Relaxed point defects in Ti2V3C4 (C2/m)

Each is one defect in a periodic cell, named by the atoms that it adds and removes. Nearby atoms may have rearranged, and its site needn't be the most stable one. Unless it was free, the lattice is the bulk crystal's, which may come from another functional.

Sb in place of one C atom (C31SbTi16V24), relaxed in r2SCAN:
72
Lattice="3.5016 -5.9184 -6.3747 -7.0033 0 12.7494 -9.797 0 0.0087" pbc="T T T"
Sb -2.827 -5.916 -5.474
V 0.835 -5.917 -5.232
C -5.379 -5.916 -4.513
C -0.372 -4.415 -4.453
Ti -6.687 -4.445 -3.872
Ti -1.442 -5.917 -3.576
Ti -4.508 -5.916 -2.557
Ti 0.462 -4.379 -2.461
Ti -4.558 -2.955 -2.514
C -5.819 -4.448 -1.91
C -0.928 -2.966 -1.91
C -0.783 -5.916 -1.764
V -7.057 -5.917 -1.167
V -2.163 -4.444 -1.151
V -7.082 -2.979 -1.163
V -2.172 -1.478 -1.174
C -3.529 -5.916 -0.654
C -3.503 -3.008 -0.673
C -8.431 -4.46 -0.595
C -8.485 -1.529 -0.638
V -4.709 -1.617 -0.078
V -9.779 -5.916 0.042
V -4.897 -4.46 -0.019
V -0.061 -2.997 -0.009
C -6.239 -5.917 0.623
C -1.361 -4.459 0.64
C -6.253 -2.985 0.627
C -1.351 -1.487 0.612
V -2.724 -5.916 1.148
V -7.626 -4.498 1.177
V -2.693 -2.991 1.157
V -7.821 -1.808 1.177
C -8.88 -5.916 1.936
C -3.974 -4.441 1.887
C -8.977 -3.061 1.938
C -3.873 -1.5 1.922
Ti -5.263 -5.917 2.486
Ti -10.216 -4.476 2.536
Ti -5.241 -2.937 2.48
Ti -10.189 -1.469 2.503
Ti -8.059 -5.916 3.901
Ti -3.162 -4.437 3.871
Ti -8.059 -2.96 3.86
Ti -3.039 -1.536 3.914
C -4.447 -5.917 4.461
C -9.331 -4.43 4.502
C -4.429 -2.948 4.465
C -9.32 -1.466 4.465
V -10.721 -5.916 5.032
V -5.673 -4.437 5.201
V -10.583 -2.936 5.212
V -5.664 -1.47 5.224
C -7.024 -5.917 5.735
C -11.987 -4.386 5.736
C -7.004 -2.906 5.702
C -11.932 -1.454 5.78
V -8.21 -4.298 6.297
V -3.505 -5.917 6.366
V -3.562 -2.918 6.366
V -8.398 -1.455 6.356
C -4.853 -4.428 6.987
C -9.755 -2.931 7.001
C -4.863 -1.455 7.015
V -6.195 -2.924 7.532
V -11.324 -4.107 7.552
V -11.128 -1.417 7.552
C -12.479 -2.853 8.313
C -7.475 -1.474 8.262
Ti -8.743 -2.977 8.855
Ti -13.718 -1.439 8.911
Ti -6.664 -1.478 10.246
C -12.833 -1.484 10.877
